Relaxed structures from a DFT study of these cases:
- the sublimation Zn2(C7H14NS2)4(s) → Zn2(C7H14NS2)4(g) (C7H14NS2 has SMILES CCCCCCNC(=S)[S-]); molecular crystal, 1 formula unit per primitive cell
- the sublimation 1/2 Zn2(C7H14NS2)4(s) → ZnC14H28N2S4(g) (C7H14NS2 has SMILES CCCCCCNC(=S)[S-]); molecular crystal, 1 formula unit per primitive cell
- solid Zn2(C7H14NS2)4 (C7H14NS2 has SMILES CCCCCCNC(=S)[S-]); molecular crystal, 1 formula unit per primitive cell
- gaseous Zn2(C7H14NS2)4 (C7H14NS2 has SMILES CCCCCCNC(=S)[S-]); 1 formula unit per primitive cell
- gaseous ZnC14H28N2S4, the monomer of Zn2(C7H14NS2)4 (C7H14NS2 has SMILES CCCCCCNC(=S)[S-]); 1 formula unit per primitive cell

They can include metastable forms, forms that only their symmetry keeps from distorting, and reference structures, such as a clean host or a free molecule. Many lattices were held, and may come from another functional.

The crystal (Zn2(C7H14NS2)4), relaxed in rev-vdW-DF2 with the lattice free:
{"group": "P-1", "cell": {"a": 7.475, "b": 8.309, "c": 16.516, "alpha": 97.04, "beta": 90.86, "gamma": 113.71}, "sites": [["C", "2i", 0.0208, 0.6442, 0.138], ["C", "2i", 0.0422, 0.7039, 0.2302], ["C", "2i", 0.0735, 0.5568, 0.8855], ["C", "2i", 0.1348, 0.9056, 0.2522], ["C", "2i", 0.1553, 0.9685, 0.3441], ["C", "2i", 0.2421, 0.3811, 0.4812], ["C", "2i", 0.2451, 0.1708, 0.3606], ["C", "2i", 0.2488, 0.9814, 0.9947], ["C", "2i", 0.3323, 0.0043, 0.6723], ["C", "2i", 0.3334, 0.1833, 0.0119], ["C", "2i", 0.3464, 0.2573, 0.1022], ["C", "2i", 0.4319, 0.46, 0.1151], ["C", "2i", 0.4447, 0.2544, 0.7866], ["C", "2i", 0.4636, 0.5431, 0.2047], ["H", "2i", 0.0105, 0.9163, 0.3698], ["H", "2i", 0.0126, 0.3796, 0.1417], ["H", "2i", 0.0454, 0.9627, 0.2216], ["H", "2i", 0.0662, 0.2954, 0.8914], ["H", "2i", 0.0868, 0.5957, 0.9523], ["H", "2i", 0.0975, 0.9223, 0.0132], ["H", "2i", 0.1034, 0.3504, 0.7445], ["H", "2i", 0.1305, 0.6458, 0.2607], ["H", "2i", 0.1563, 0.2248, 0.3284], ["H", "2i", 0.1665, 0.6993, 0.113], ["H", "2i", 0.1992, 0.2037, 0.1262], ["H", "2i", 0.2216, 0.6145, 0.8635], ["H", "2i", 0.2441, 0.2331, 0.9767], ["H", "2i", 0.2472, 0.9348, 0.9292], ["H", "2i", 0.2479, 0.916, 0.3755], ["H", "2i", 0.2808, 0.9603, 0.2273], ["H", "2i", 0.289, 0.1596, 0.487], ["H", "2i", 0.3016, 0.206, 0.8141], ["H", "2i", 0.3234, 0.4974, 0.2343], ["H", "2i", 0.3349, 0.505, 0.0817], ["H", "2i", 0.3361, 0.9289, 0.029], ["H", "2i", 0.3941, 0.2245, 0.3382], ["H", "2i", 0.4268, 0.4897, 0.9136], ["H", "2i", 0.4381, 0.2106, 0.138], ["H", "2i", 0.44, 0.5027, 0.7621], ["H", "2i", 0.4509, 0.2642, 0.6582], ["H", "2i", 0.4618, 0.7946, 0.1805], ["H", "2i", 0.4816, 0.2391, 0.9893], ["N", "2i", 0.2584, 0.2345, 0.4478], ["N", "2i", 0.4164, 0.1775, 0.7006], ["S", "2i", 0.1874, 0.5176, 0.4224], ["S", "2i", 0.2554, 0.8454, 0.7366], ["S", "2i", 0.2825, 0.4363, 0.5861], ["S", "2i", 0.3015, 0.9366, 0.5679], ["Zn", "2i", 0.1515, 0.6488, 0.604]]}

A free molecule (28 C, 56 H, 4 N, 8 S and 2 Zn atoms), relaxed in rev-vdW-DF2:
98
pbc="F F F"
H 2.512 -4.363 -3.507
H -2.512 4.363 3.507
H -2.159 2.909 -2.013
H 2.159 -2.909 2.013
H 8.817 -7.478 -8.24
H 7.883 -8.276 -6.954
H 7.078 -7.779 -8.458
H -8.817 7.478 8.24
H -7.883 8.276 6.954
H -7.078 7.779 8.458
H -6.56 6.636 3.065
H -8.291 6.232 2.992
H -7.492 6.99 1.595
H 6.56 -6.636 -3.065
H 8.291 -6.232 -2.992
H 7.492 -6.99 -1.595
H 5.04 -3.026 -3.76
H 4.053 -2.651 -5.181
H -5.04 3.026 3.76
H -4.053 2.651 5.181
H -3.559 1.402 0.116
H -4.443 1.672 -1.401
H 3.559 -1.402 -0.116
H 4.443 -1.672 1.401
H 7.518 -5.353 -7.887
H 8.322 -5.845 -6.394
H -7.518 5.353 7.887
H -8.322 5.845 6.394
H -7.826 4.518 1.203
H -6.929 4.149 2.675
H 7.826 -4.518 -1.203
H 6.929 -4.149 -2.675
H 4.608 -5.505 -4.148
H 3.707 -5.094 -5.621
H -4.608 5.505 4.148
H -3.707 5.094 5.621
H -3.199 3.871 0.358
H -4.101 4.167 -1.147
H 3.199 -3.871 -0.358
H 4.101 -4.167 1.147
H 6.191 -6.884 -5.576
H 5.377 -6.41 -7.072
H -6.191 6.884 5.576
H -5.377 6.41 7.072
H -5.779 5.591 0.214
H -4.876 5.242 1.691
H 5.779 -5.591 -0.214
H 4.876 -5.242 -1.691
H 6.668 -4.441 -5.092
H 5.785 -3.995 -6.557
H -6.668 4.441 5.092
H -5.785 3.995 6.557
H -5.249 2.774 1.344
H -6.149 3.121 -0.138
H 5.249 -2.774 -1.344
H 6.149 -3.121 0.138
S 0.993 -2.698 -2.014
S 3.149 -0.878 -2.968
S -0.993 2.698 2.014
S -3.149 0.878 2.968
S -0.111 1.311 -2.514
S 1.7 0.362 0.588
S -1.7 -0.362 -0.588
S 0.111 -1.311 2.514
C 2.441 -2.433 -2.911
C -2.441 2.433 2.911
C -1.475 1.094 -1.494
C 1.475 -1.094 1.494
N 3.001 -3.471 -3.559
N -3.001 3.471 3.559
N -2.38 2.081 -1.457
N 2.38 -2.081 1.457
C 7.845 -7.488 -7.723
C -7.845 7.488 7.723
C -7.359 6.257 2.407
C 7.359 -6.257 -2.407
C 4.204 -3.398 -4.38
C -4.204 3.398 4.38
C -3.652 2.082 -0.743
C 3.652 -2.082 0.743
C 7.523 -6.13 -7.102
C -7.523 6.13 7.102
C -7.005 4.879 1.848
C 7.005 -4.879 -1.848
C 4.535 -4.764 -4.967
C -4.535 4.764 4.967
C -4.017 3.487 -0.276
C 4.017 -3.487 0.276
C 6.18 -6.114 -6.371
C -6.18 6.114 6.371
C -5.7 4.872 1.051
C 5.7 -4.872 -1.051
C 5.843 -4.756 -5.757
C -5.843 4.756 5.757
C -5.33 3.492 0.507
C 5.33 -3.492 -0.507
Zn 1.167 -0.392 -1.581
Zn -1.167 0.392 1.581

A free molecule (28 C, 56 H, 4 N, 8 S and 2 Zn atoms), relaxed in rev-vdW-DF2:
98
pbc="F F F"
H 2.513 -4.365 -3.521
H -2.513 4.365 3.521
H -2.165 2.913 -1.983
H 2.165 -2.913 1.983
H 8.864 -7.439 -8.225
H 8.036 -8.196 -6.845
H 7.141 -7.86 -8.344
H -8.864 7.439 8.225
H -8.036 8.196 6.845
H -7.141 7.86 8.344
H -6.515 6.788 2.981
H -8.23 6.317 3.027
H -7.534 7.013 1.545
H 6.515 -6.788 -2.981
H 8.23 -6.317 -3.027
H 7.534 -7.013 -1.545
H 5.001 -2.939 -3.855
H 3.969 -2.686 -5.27
H -5.001 2.939 3.855
H -3.969 2.686 5.27
H -3.516 1.454 0.203
H -4.435 1.647 -1.304
H 3.516 -1.454 -0.203
H 4.435 -1.647 1.304
H 7.453 -5.375 -7.965
H 8.341 -5.711 -6.476
H -7.453 5.375 7.965
H -8.341 5.711 6.476
H -7.787 4.514 1.318
H -6.814 4.267 2.767
H 7.787 -4.514 -1.318
H 6.814 -4.267 -2.767
H 4.696 -5.449 -4.105
H 3.724 -5.169 -5.564
H -4.696 5.449 4.105
H -3.724 5.169 5.564
H -3.183 3.939 0.326
H -4.137 4.153 -1.16
H 3.183 -3.939 -0.326
H 4.137 -4.153 1.16
H 6.308 -6.819 -5.505
H 5.411 -6.486 -6.991
H -6.308 6.819 5.505
H -5.411 6.486 6.991
H -5.82 5.599 0.181
H -4.844 5.351 1.632
H 5.82 -5.599 -0.181
H 4.844 -5.351 -1.632
H 6.661 -4.331 -5.186
H 5.703 -4.024 -6.64
H -6.661 4.331 5.186
H -5.703 4.024 6.64
H -5.175 2.856 1.428
H -6.131 3.111 -0.037
H 5.175 -2.856 -1.428
H 6.131 -3.111 0.037
S 0.998 -2.709 -2.014
S 3.114 -0.869 -3.013
S -0.998 2.709 2.014
S -3.114 0.869 3.013
S -0.139 1.298 -2.525
S 1.704 0.36 0.566
S -1.704 -0.36 -0.566
S 0.139 -1.298 2.525
C 2.429 -2.433 -2.934
C -2.429 2.433 2.934
C -1.485 1.093 -1.478
C 1.485 -1.093 1.478
N 2.994 -3.469 -3.581
N -2.994 3.469 3.581
N -2.38 2.087 -1.424
N 2.38 -2.087 1.424
C 7.917 -7.471 -7.666
C -7.917 7.471 7.666
C -7.331 6.338 2.392
C 7.331 -6.338 -2.392
C 4.172 -3.382 -4.436
C -4.172 3.382 4.436
C -3.637 2.096 -0.682
C 3.637 -2.096 0.682
C 7.535 -6.092 -7.128
C -7.535 6.092 7.128
C -6.952 4.941 1.902
C 6.952 -4.941 -1.902
C 4.555 -4.761 -4.959
C -4.555 4.761 4.959
C -4.013 3.514 -0.265
C 4.013 -3.514 0.265
C 6.223 -6.104 -6.344
C -6.223 6.104 6.344
C -5.684 4.927 1.049
C 5.684 -4.927 -1.049
C 5.832 -4.73 -5.799
C -5.832 4.73 5.799
C -5.3 3.531 0.561
C 5.3 -3.531 -0.561
Zn 1.149 -0.399 -1.596
Zn -1.149 0.399 1.596

A free molecule (14 C, 28 H, 2 N, 4 S and 1 Zn atoms), relaxed in rev-vdW-DF2:
49
pbc="F F F"
H 1.335 -2.167 -4.051
H -3.429 2.934 1.738
H 7.819 -4.579 -7.024
H 9.069 -3.355 -7.339
H 7.516 -3.284 -8.202
H -7.469 2.602 9.202
H -6.944 4.037 8.294
H -8.179 2.958 7.611
H 3.712 -1.509 -2.591
H 3.4 -0.222 -3.768
H -2.373 1.547 3.954
H -3.606 0.48 3.259
H 7.605 -1.574 -6.337
H 7.907 -2.861 -5.166
H -6.462 1.104 7.452
H -5.235 2.176 8.132
H 3.586 -3.228 -4.434
H 3.276 -1.937 -5.614
H -4.066 3.419 4.076
H -5.299 2.341 3.391
H 5.382 -2.608 -6.902
H 5.685 -3.897 -5.73
H -5.501 3.727 6.169
H -6.729 2.653 5.488
H 5.809 -2.186 -3.884
H 5.5 -0.9 -5.057
H -3.805 1.869 6.041
H -5.033 0.795 5.359
S 1.654 0.222 -1.398
S -0.685 -1.272 -2.48
S -1.954 2.201 -0.415
S -1.422 -0.025 1.491
C 0.996 -0.907 -2.512
C -2.201 1.458 1.118
N 1.785 -1.512 -3.414
N -3.007 2.049 2.014
Zn -0.609 0.287 -0.71
C 7.985 -3.51 -7.232
C -7.245 2.982 8.194
C 3.219 -1.291 -3.555
C -3.297 1.536 3.348
C 7.399 -2.638 -6.122
C -6.15 2.162 7.513
C 3.792 -2.166 -4.663
C -4.388 2.363 4.017
C 5.893 -2.832 -5.947
C -5.814 2.667 6.11
C 5.297 -1.964 -4.839
C -4.72 1.854 5.42

A free molecule (14 C, 28 H, 2 N, 4 S and 1 Zn atoms), relaxed in rev-vdW-DF2:
49
pbc="F F F"
H 0.713 -1.61 5.078
H -0.279 1.125 -3.458
H -4.646 -3.679 1.459
H -5.976 -2.498 1.46
H -5.948 -3.807 2.664
H 4.001 7.07 -4.709
H 4.749 6.001 -3.501
H 5.077 5.753 -5.23
H 0.155 -3.956 5.54
H -0.823 -3.948 4.055
H 1.041 0.279 -5.197
H 1.869 -0.805 -4.048
H -5.203 -1.603 3.679
H -3.908 -1.493 2.479
H 2.644 5.15 -5.597
H 2.322 5.393 -3.877
H -2.182 -3.781 6.206
H -1.37 -2.255 6.577
H 3.147 1.125 -3.119
H 3.455 0.883 -4.845
H -4.176 -3.74 4.559
H -2.9 -3.598 3.337
H 3.941 3.55 -3.313
H 4.26 3.306 -5.034
H -2.288 -1.32 4.354
H -3.477 -1.62 5.622
H 1.526 2.981 -3.67
H 1.832 2.732 -5.399
S 1.148 -0.339 2.77
S -0.473 -2.656 1.852
S 1.715 -1.008 -1.373
S -0.784 0.534 -0.886
C 0.291 -1.789 3.126
C 0.481 0.044 -1.945
N 0.243 -2.21 4.401
N 0.477 0.489 -3.212
Zn 0.414 -0.862 0.593
C -5.317 -3.094 2.109
C 4.295 6.03 -4.505
C -0.518 -3.341 4.92
C 1.517 0.227 -4.204
C -4.515 -2.209 3.062
C 3.103 5.079 -4.593
C -1.73 -2.885 5.743
C 2.688 1.209 -4.119
C -3.585 -3.01 3.973
C 3.481 3.623 -4.316
C -2.782 -2.126 4.928
C 2.297 2.66 -4.396
